Relaxed structures: Mo5B2P

In Mo5B2P, one B atom in 8 was replaced by C or Ga. All runs used one cell of 32 atoms, in which the atoms and the lattice relaxed.

Mo5B2P (Fmmm), relaxed in r2SCAN:
{"group": "Fmmm", "cell": {"a": 8.437, "b": 8.444, "c": 11.104}, "sites": [["B", "8g", 0.1181, 0, 0], ["B", "8h", 0, 0.1179, 0.5], ["Mo", "8e", 0.25, 0.25, 0], ["Mo", "16m", 0, 0.1666, 0.1398], ["Mo", "16n", 0.1665, 0, 0.36], ["P", "8f", 0.25, 0.25, 0.25]]}

Mo5B2P (Fmmm), relaxed in PBEsol:
{"group": "Fmmm", "cell": {"a": 8.399, "b": 8.407, "c": 11.034}, "sites": [["B", "8g", 0.119, 0, 0], ["B", "8h", 0, 0.1189, 0.5], ["Mo", "8e", 0.25, 0.25, 0], ["Mo", "16m", 0, 0.1661, 0.1404], ["Mo", "16n", 0.1661, 0, 0.3595], ["P", "8f", 0.25, 0.25, 0.25]]}

Mo5B2P (Fmmm), relaxed in r2SCAN+D3(BJ):
{"group": "Fmmm", "cell": {"a": 8.404, "b": 8.411, "c": 11.048}, "sites": [["B", "8g", 0.1182, 0, 0], ["B", "8h", 0, 0.1181, 0.5], ["Mo", "8e", 0.25, 0.25, 0], ["Mo", "16m", 0, 0.1664, 0.1401], ["Mo", "16n", 0.1664, 0, 0.3597], ["P", "8f", 0.25, 0.25, 0.25]]}

Mo5B2P (Fmmm), relaxed in HSE06:
{"group": "Fmmm", "cell": {"a": 8.381, "b": 8.387, "c": 11.08}, "sites": [["B", "8g", 0.1176, 0, 0], ["B", "8h", 0, 0.1172, 0.5], ["Mo", "8e", 0.25, 0.25, 0], ["Mo", "16m", 0, 0.1677, 0.1392], ["Mo", "16n", 0.1671, 0, 0.3603], ["P", "8f", 0.25, 0.25, 0.25]]}

C substituting for B in Mo5B2P (Fmmm), 1 in 8, relaxed in r2SCAN:
{"group": "Cmm2", "cell": {"a": 8.432, "b": 11.017, "c": 8.486}, "sites": [["B", "2a", 0, 0, 0.633], ["B", "2a", 0, 0, 0.8682], ["B", "2b", 0, 0.5, 0.3856], ["B", "4d", 0.1187, 0, 0.2497], ["B", "4d", 0.1202, 0.5, 0.7499], ["C", "2b", 0, 0.5, 0.1151], ["Mo", "4d", 0.2475, 0.5, 0.0007], ["Mo", "4d", 0.249, 0, 0.5003], ["Mo", "4e", 0, 0.1392, 0.0829], ["Mo", "4e", 0, 0.14, 0.4157], ["Mo", "4e", 0, 0.3584, 0.5887], ["Mo", "4e", 0, 0.3591, 0.9136], ["Mo", "8f", 0.1597, 0.362, 0.2491], ["Mo", "8f", 0.1671, 0.1406, 0.7503], ["P", "4c", 0.25, 0.25, 0.0014], ["P", "4c", 0.25, 0.25, 0.4972]]}

C substituting for B in Mo5B2P (Fmmm), 1 in 8, relaxed in PBEsol:
{"group": "Cmm2", "cell": {"a": 8.395, "b": 10.951, "c": 8.441}, "sites": [["B", "2a", 0, 0, 0.6319], ["B", "2a", 0, 0, 0.8692], ["B", "2b", 0, 0.5, 0.3851], ["B", "4d", 0.1199, 0, 0.2497], ["B", "4d", 0.1208, 0.5, 0.7499], ["C", "2b", 0, 0.5, 0.1158], ["Mo", "4d", 0.2476, 0.5, 0.0006], ["Mo", "4d", 0.249, 0, 0.5004], ["Mo", "4e", 0, 0.1397, 0.0836], ["Mo", "4e", 0, 0.1406, 0.415], ["Mo", "4e", 0, 0.3579, 0.5885], ["Mo", "4e", 0, 0.3589, 0.9143], ["Mo", "8f", 0.1597, 0.3617, 0.2489], ["Mo", "8f", 0.1666, 0.141, 0.7503], ["P", "4c", 0.25, 0.25, 0.0013], ["P", "4c", 0.25, 0.25, 0.4973]]}

C substituting for B in Mo5B2P (Fmmm), 1 in 8, relaxed in r2SCAN+D3(BJ):
{"group": "Cmm2", "cell": {"a": 8.399, "b": 10.965, "c": 8.449}, "sites": [["B", "2a", 0, 0, 0.6327], ["B", "2a", 0, 0, 0.8685], ["B", "2b", 0, 0.5, 0.3849], ["B", "4d", 0.1189, 0, 0.2497], ["B", "4d", 0.1204, 0.5, 0.7499], ["C", "2b", 0, 0.5, 0.116], ["Mo", "4d", 0.2476, 0.5, 0.0008], ["Mo", "4d", 0.249, 0, 0.5002], ["Mo", "4e", 0, 0.1395, 0.0831], ["Mo", "4e", 0, 0.1403, 0.4155], ["Mo", "4e", 0, 0.3582, 0.5887], ["Mo", "4e", 0, 0.3589, 0.9137], ["Mo", "8f", 0.1599, 0.3617, 0.2491], ["Mo", "8f", 0.1669, 0.1408, 0.7503], ["P", "4c", 0.25, 0.25, 0.0013], ["P", "4c", 0.25, 0.25, 0.4973]]}

C substituting for B in Mo5B2P (Fmmm), 1 in 8, relaxed in HSE06:
{"group": "Cmm2", "cell": {"a": 8.38, "b": 10.992, "c": 8.419}, "sites": [["B", "2a", 0, 0, 0.6337], ["B", "2a", 0, 0, 0.8676], ["B", "2b", 0, 0.5, 0.384], ["B", "4d", 0.1181, 0, 0.2497], ["B", "4d", 0.1199, 0.5, 0.7499], ["C", "2b", 0, 0.5, 0.1172], ["Mo", "4d", 0.2475, 0.5, 0.001], ["Mo", "4d", 0.2487, 0, 0.5001], ["Mo", "4e", 0, 0.1389, 0.0818], ["Mo", "4e", 0, 0.1396, 0.4168], ["Mo", "4e", 0, 0.3589, 0.5883], ["Mo", "4e", 0, 0.3597, 0.9149], ["Mo", "8f", 0.1594, 0.3624, 0.2487], ["Mo", "8f", 0.1682, 0.1403, 0.7502], ["P", "4c", 0.25, 0.25, 0.0012], ["P", "4c", 0.25, 0.25, 0.4972]]}

Ga substituting for B in Mo5B2P (Fmmm), 1 in 8, relaxed in r2SCAN:
{"group": "Cmm2", "cell": {"a": 8.51, "b": 11.1, "c": 8.585}, "sites": [["B", "2a", 0, 0, 0.6292], ["B", "2a", 0, 0, 0.8661], ["B", "2b", 0, 0.5, 0.3804], ["B", "4d", 0.1164, 0, 0.2505], ["B", "4d", 0.12, 0.5, 0.749], ["Ga", "2b", 0, 0.5, 0.1219], ["Mo", "4d", 0.239, 0, 0.9947], ["Mo", "4d", 0.2498, 0, 0.5008], ["Mo", "4e", 0, 0.1399, 0.4166], ["Mo", "4e", 0, 0.1406, 0.0865], ["Mo", "4e", 0, 0.3517, 0.8981], ["Mo", "4e", 0, 0.3599, 0.5844], ["Mo", "8f", 0.1669, 0.1396, 0.7477], ["Mo", "8f", 0.177, 0.3562, 0.2597], ["P", "4c", 0.25, 0.25, 0.0003], ["P", "4c", 0.25, 0.25, 0.5053]]}

Ga substituting for B in Mo5B2P (Fmmm), 1 in 8, relaxed in PBEsol:
{"group": "Cmm2", "cell": {"a": 8.468, "b": 11.033, "c": 8.545}, "sites": [["B", "2a", 0, 0, 0.6283], ["B", "2a", 0, 0, 0.8672], ["B", "2b", 0, 0.5, 0.3807], ["B", "4d", 0.1173, 0, 0.2504], ["B", "4d", 0.1209, 0.5, 0.749], ["Ga", "2b", 0, 0.5, 0.1212], ["Mo", "4d", 0.2391, 0, 0.9947], ["Mo", "4d", 0.2497, 0, 0.501], ["Mo", "4e", 0, 0.1404, 0.4161], ["Mo", "4e", 0, 0.1414, 0.0872], ["Mo", "4e", 0, 0.3512, 0.8978], ["Mo", "4e", 0, 0.3595, 0.5845], ["Mo", "8f", 0.1664, 0.14, 0.7479], ["Mo", "8f", 0.1765, 0.3558, 0.2595], ["P", "4c", 0.25, 0.25, 0.0004], ["P", "4c", 0.25, 0.25, 0.5053]]}

Ga substituting for B in Mo5B2P (Fmmm), 1 in 8, relaxed in r2SCAN+D3(BJ):
{"group": "Cmm2", "cell": {"a": 8.474, "b": 11.045, "c": 8.548}, "sites": [["B", "2a", 0, 0, 0.6292], ["B", "2a", 0, 0, 0.8662], ["B", "2b", 0, 0.5, 0.3803], ["B", "4d", 0.1166, 0, 0.2505], ["B", "4d", 0.1199, 0.5, 0.7491], ["Ga", "2b", 0, 0.5, 0.1217], ["Mo", "4d", 0.2391, 0, 0.9948], ["Mo", "4d", 0.2498, 0, 0.5009], ["Mo", "4e", 0, 0.1402, 0.4164], ["Mo", "4e", 0, 0.141, 0.0868], ["Mo", "4e", 0, 0.3515, 0.8983], ["Mo", "4e", 0, 0.3596, 0.5844], ["Mo", "8f", 0.1668, 0.1398, 0.7477], ["Mo", "8f", 0.1765, 0.356, 0.2594], ["P", "4c", 0.25, 0.25, 0.0004], ["P", "4c", 0.25, 0.25, 0.5052]]}

Ga substituting for B in Mo5B2P (Fmmm), 1 in 8, relaxed in HSE06:
{"group": "Cmm2", "cell": {"a": 8.465, "b": 11.053, "c": 8.53}, "sites": [["B", "2a", 0, 0, 0.6292], ["B", "2a", 0, 0, 0.8658], ["B", "2b", 0, 0.5, 0.3806], ["B", "4d", 0.1159, 0, 0.2506], ["B", "4d", 0.1201, 0.5, 0.7493], ["Ga", "2b", 0, 0.5, 0.1216], ["Mo", "4d", 0.2384, 0, 0.9948], ["Mo", "4d", 0.2498, 0.5, 0.5004], ["Mo", "4e", 0, 0.1397, 0.4173], ["Mo", "4e", 0, 0.1402, 0.0859], ["Mo", "4e", 0, 0.3516, 0.8977], ["Mo", "4e", 0, 0.36, 0.585], ["Mo", "8f", 0.1675, 0.1394, 0.7474], ["Mo", "8f", 0.1779, 0.3566, 0.26], ["P", "4c", 0.25, 0.25, 0.0005], ["P", "4c", 0.25, 0.25, 0.5052]]}
